Relaxed structures: I4/mmm HfH2(101) on Fm-3m Ar(111)

12 cells of HfH2(101) on 10 of Ar(111), with [11-1] along [2-31]; the film is strained by +2.5% and −0.9% in the plane and −0.6% along its normal. The learned potential PET-MAD placed the film on the substrate, for up to three pairs of terminations. DFT then relaxed up to 6 Å on each side of the interface, with the rest of the substrate held and the rest of the film rigid, and the same atoms of each slab alone.

The interface (70 Ar, 96 H and 48 Hf atoms), relaxed in r2SCAN+rVV10:
214
Lattice="-1.8302 9.5098 0 -10.981 -6.3399 0 0 0 44.8" pbc="T T F"
Ar -9.185 -3.183 6.706
Ar -5.524 -3.183 6.706
Ar -11.015 -0.013 6.706
Ar -7.355 -0.013 6.706
Ar -3.694 -0.013 6.706
Ar -0.034 -0.013 6.706
Ar -9.185 3.157 6.706
Ar -5.524 3.157 6.706
Ar -1.864 3.157 6.706
Ar -3.694 6.327 6.706
Ar -9.193 -5.302 9.794
Ar -11.024 -2.132 9.794
Ar -7.363 -2.132 9.794
Ar -3.703 -2.132 9.794
Ar -9.193 1.038 9.794
Ar -5.533 1.038 9.794
Ar -1.873 1.038 9.794
Ar -7.363 4.208 9.794
Ar -3.703 4.208 9.794
Ar -1.873 7.378 9.794
Ar -10.981 -4.227 12.934
Ar -7.321 -4.227 12.934
Ar -9.151 -1.057 12.934
Ar -5.49 -1.057 12.934
Ar -1.83 -1.057 12.934
Ar -10.981 2.113 12.934
Ar -7.321 2.113 12.934
Ar -3.66 2.113 12.934
Ar -5.49 5.283 12.934
Ar -1.83 5.283 12.934
Ar -9.151 -3.17 15.923
Ar -5.49 -3.17 15.923
Ar -10.981 0 15.923
Ar -7.321 0 15.923
Ar -3.66 0 15.923
Ar 0 0 15.923
Ar -9.151 3.17 15.923
Ar -5.49 3.17 15.923
Ar -1.83 3.17 15.923
Ar -3.66 6.34 15.923
Ar -9.151 -5.283 18.911
Ar -10.981 -2.113 18.911
Ar -7.321 -2.113 18.911
Ar -3.66 -2.113 18.911
Ar -9.151 1.057 18.911
Ar -5.49 1.057 18.911
Ar -1.83 1.057 18.911
Ar -7.321 4.227 18.911
Ar -3.66 4.227 18.911
Ar -1.83 7.396 18.911
Ar -10.996 -4.209 21.978
Ar -7.333 -4.232 22.007
Ar -9.161 -1.057 21.995
Ar -5.503 -1.07 22.002
Ar -1.844 -1.052 22.018
Ar -10.999 2.119 22.003
Ar -7.337 2.105 22.029
Ar -3.672 2.106 22.022
Ar -5.496 5.273 21.995
Ar -1.839 5.286 21.985
Ar -10.214 -5.788 25.172
Ar -8.325 -2.67 25.247
Ar -10.072 0.529 25.204
Ar -6.45 0.456 25.226
Ar -2.864 0.464 25.23
Ar -8.354 3.667 25.238
Ar -4.633 3.666 25.215
Ar -0.982 3.721 25.221
Ar -6.49 6.767 25.211
Ar -2.756 6.857 25.169
H -7.24 -3.992 28.349
H -10.447 -3.201 28.349
H -7.856 -0.817 28.346
H -4.648 -1.607 28.354
H -11.063 -0.03 28.354
H -2.055 0.766 28.364
H -5.26 1.561 28.353
H -8.462 2.348 28.358
H -11.663 3.138 28.363
H -2.673 3.933 28.351
H -5.872 4.725 28.353
H -3.281 7.104 28.366
Hf -11.136 -5.035 29.209
Hf -8.546 -2.653 29.199
Hf -11.752 -1.863 29.204
Hf -2.75 -1.067 29.21
Hf -5.956 -0.274 29.205
Hf -9.162 0.515 29.206
Hf -12.363 1.307 29.211
Hf -3.359 2.1 29.213
Hf -6.563 2.894 29.216
Hf -9.764 3.685 29.211
Hf -3.971 5.271 29.212
Hf -7.172 6.067 29.205
H -9.299 -4.425 29.794
H -6.71 -2.047 29.792
H -9.913 -1.258 29.792
H -0.913 -0.464 29.798
H -4.118 0.329 29.795
H -7.322 1.121 29.794
H -10.523 1.913 29.796
H -1.521 2.705 29.794
H -4.725 3.499 29.795
H -7.927 4.294 29.794
H -2.134 5.874 29.796
H -5.336 6.67 29.796
H -5.596 -3.221 31.157
H -8.798 -2.431 31.154
H -3.005 -0.843 31.162
H -6.208 -0.053 31.158
H -9.41 0.739 31.158
H -0.409 1.534 31.16
H -3.614 2.327 31.163
H -6.818 3.119 31.164
H -10.019 3.911 31.161
H -1.019 4.702 31.157
H -4.224 5.497 31.162
H -1.631 7.873 31.162
Hf -9.567 -4.193 31.856
Hf -6.975 -1.815 31.855
Hf -10.177 -1.024 31.855
Hf -1.179 -0.229 31.858
Hf -4.383 0.564 31.856
Hf -7.586 1.355 31.856
Hf -10.787 2.147 31.857
Hf -1.788 2.94 31.857
Hf -4.992 3.733 31.858
Hf -8.195 4.526 31.857
Hf -2.398 6.109 31.858
Hf -5.602 6.903 31.858
H -7.723 -3.603 32.52
H -10.924 -2.812 32.519
H -5.131 -1.226 32.52
H -8.332 -0.434 32.519
H -11.533 0.358 32.52
H -2.538 1.152 32.521
H -5.741 1.944 32.521
H -8.942 2.737 32.521
H -12.145 3.529 32.52
H -3.146 4.321 32.521
H -6.35 5.115 32.52
H -3.756 7.491 32.521
H -9.828 -3.981 33.866
H -7.235 -1.603 33.866
H -10.438 -0.811 33.866
H -1.44 -0.019 33.866
H -4.643 0.774 33.866
H -7.845 1.566 33.866
H -11.048 2.359 33.866
H -2.05 3.151 33.866
H -5.253 3.944 33.866
H -8.455 4.736 33.866
H -2.66 6.321 33.866
H -5.863 7.114 33.866
Hf -10.564 -5.776 34.517
Hf -7.971 -3.398 34.517
Hf -11.174 -2.606 34.517
Hf -5.379 -1.021 34.517
Hf -8.582 -0.228 34.517
Hf -11.784 0.564 34.517
Hf -2.786 1.357 34.517
Hf -5.989 2.149 34.517
Hf -9.191 2.942 34.517
Hf -3.396 4.527 34.517
Hf -6.599 5.319 34.517
Hf -4.006 7.697 34.517
H -6.11 -2.813 35.238
H -9.313 -2.021 35.238
H -3.517 -0.436 35.238
H -6.72 0.357 35.238
H -9.923 1.149 35.238
H -0.925 1.942 35.238
H -4.127 2.734 35.238
H -7.33 3.527 35.238
H -10.533 4.319 35.238
H -1.535 5.112 35.238
H -4.737 5.904 35.238
H -2.145 8.282 35.238
H -10.732 -5.616 36.588
H -8.139 -3.239 36.588
H -11.342 -2.446 36.588
H -5.546 -0.861 36.588
H -8.749 -0.069 36.588
H -11.952 0.724 36.588
H -2.954 1.516 36.588
H -6.157 2.309 36.588
H -9.359 3.101 36.588
H -3.564 4.686 36.588
H -6.767 5.479 36.588
H -4.174 7.856 36.588
Hf -8.886 -5.017 37.248
Hf -6.293 -2.64 37.248
Hf -9.496 -1.847 37.248
Hf -3.7 -0.262 37.248
Hf -6.903 0.53 37.248
Hf -10.106 1.323 37.248
Hf -1.108 2.115 37.248
Hf -4.31 2.908 37.248
Hf -7.513 3.7 37.248
Hf -1.718 5.285 37.248
Hf -4.92 6.078 37.248
Hf -2.328 8.455 37.248
H -10.196 -3.667 38.049
H -4.4 -2.082 38.049
H -7.603 -1.29 38.049
H -10.806 -0.497 38.049
H -1.807 0.295 38.049
H -5.01 1.088 38.049
H -8.213 1.88 38.049
H -11.416 2.673 38.049
H -2.417 3.465 38.049
H -5.62 4.258 38.049
H -8.823 5.05 38.049
H -3.027 6.635 38.049

The strained slab of I4/mmm HfH2(101) alone (96 H and 48 Hf atoms), relaxed in r2SCAN+rVV10:
144
Lattice="-1.8302 9.5098 0 -10.981 -6.3399 0 0 0 23.04" pbc="T T F"
H -7.181 -4.029 6.678
H -10.384 -3.236 6.678
H -4.589 -1.651 6.678
H -7.791 -0.859 6.678
H -10.994 -0.066 6.678
H -1.996 0.726 6.678
H -5.199 1.519 6.678
H -8.402 2.311 6.678
H -11.604 3.104 6.678
H -2.606 3.896 6.678
H -5.809 4.689 6.678
H -3.216 7.066 6.678
Hf -11.073 -5.069 7.533
Hf -8.48 -2.692 7.533
Hf -11.683 -1.899 7.533
Hf -2.685 -1.107 7.533
Hf -5.888 -0.314 7.533
Hf -9.091 0.478 7.533
Hf -12.293 1.271 7.533
Hf -3.295 2.063 7.533
Hf -6.498 2.856 7.533
Hf -9.701 3.648 7.533
Hf -3.905 5.233 7.533
Hf -7.108 6.026 7.533
H -9.236 -4.468 8.119
H -6.644 -2.09 8.119
H -9.846 -1.298 8.119
H -4.051 0.287 8.119
H -7.254 1.08 8.119
H -10.456 1.872 8.119
H -1.458 2.665 8.119
H -4.661 3.457 8.119
H -7.864 4.25 8.119
H -2.068 5.835 8.119
H -5.271 6.627 8.119
H -2.678 9.005 8.119
H -8.724 -2.491 9.487
H -2.929 -0.906 9.487
H -6.131 -0.113 9.487
H -9.334 0.679 9.487
H -0.336 1.472 9.487
H -3.539 2.264 9.487
H -6.742 3.057 9.487
H -9.944 3.849 9.487
H -0.946 4.642 9.487
H -4.149 5.434 9.487
H -7.351 6.227 9.487
H -1.556 7.811 9.487
Hf -9.49 -4.262 10.184
Hf -6.898 -1.885 10.184
Hf -10.1 -1.092 10.184
Hf -1.102 -0.3 10.184
Hf -4.305 0.493 10.184
Hf -7.508 1.285 10.184
Hf -10.71 2.078 10.184
Hf -1.712 2.87 10.184
Hf -4.915 3.663 10.184
Hf -8.118 4.455 10.184
Hf -2.322 6.04 10.184
Hf -5.525 6.833 10.184
H -7.641 -3.675 10.848
H -10.843 -2.883 10.848
H -5.048 -1.298 10.848
H -8.251 -0.505 10.848
H -11.453 0.287 10.848
H -2.455 1.08 10.848
H -5.658 1.872 10.848
H -8.861 2.665 10.848
H -12.063 3.457 10.848
H -3.065 4.25 10.848
H -6.268 5.042 10.848
H -3.675 7.42 10.848
H -9.723 -4.083 12.199
H -7.13 -1.706 12.199
H -10.332 -0.913 12.199
H -1.334 -0.121 12.199
H -4.537 0.672 12.199
H -7.74 1.464 12.199
H -10.943 2.257 12.199
H -1.944 3.049 12.199
H -5.147 3.842 12.199
H -8.35 4.634 12.199
H -2.554 6.219 12.199
H -5.757 7.012 12.199
Hf -10.459 -5.878 12.85
Hf -7.866 -3.5 12.85
Hf -11.069 -2.708 12.85
Hf -5.273 -1.123 12.85
Hf -8.476 -0.33 12.85
Hf -11.679 0.462 12.85
Hf -2.68 1.255 12.85
Hf -5.883 2.047 12.85
Hf -9.086 2.84 12.85
Hf -3.29 4.425 12.85
Hf -6.493 5.217 12.85
Hf -3.9 7.595 12.85
H -6.004 -2.915 13.571
H -9.207 -2.123 13.571
H -3.412 -0.538 13.571
H -6.615 0.255 13.571
H -9.817 1.047 13.571
H -0.819 1.84 13.571
H -4.022 2.632 13.571
H -7.225 3.425 13.571
H -10.427 4.217 13.571
H -1.429 5.01 13.571
H -4.632 5.802 13.571
H -2.039 8.18 13.571
H -10.626 -5.718 14.921
H -8.034 -3.341 14.921
H -11.236 -2.548 14.921
H -5.441 -0.963 14.921
H -8.644 -0.171 14.921
H -11.846 0.622 14.921
H -2.848 1.414 14.921
H -6.051 2.207 14.921
H -9.254 2.999 14.921
H -3.458 4.584 14.921
H -6.661 5.377 14.921
H -4.068 7.754 14.921
Hf -6.188 -2.742 15.581
Hf -9.39 -1.949 15.581
Hf -3.595 -0.364 15.581
Hf -6.798 0.428 15.581
Hf -10 1.221 15.581
Hf -1.002 2.013 15.581
Hf -4.205 2.806 15.581
Hf -7.408 3.598 15.581
Hf -10.61 4.391 15.581
Hf -1.612 5.183 15.581
Hf -4.815 5.976 15.581
Hf -2.222 8.353 15.581
H -10.09 -3.769 16.382
H -4.295 -2.184 16.382
H -7.497 -1.392 16.382
H -10.7 -0.599 16.382
H -1.702 0.193 16.382
H -4.905 0.986 16.382
H -8.107 1.778 16.382
H -11.31 2.571 16.382
H -2.312 3.363 16.382
H -5.515 4.155 16.382
H -8.717 4.948 16.382
H -2.922 6.533 16.382
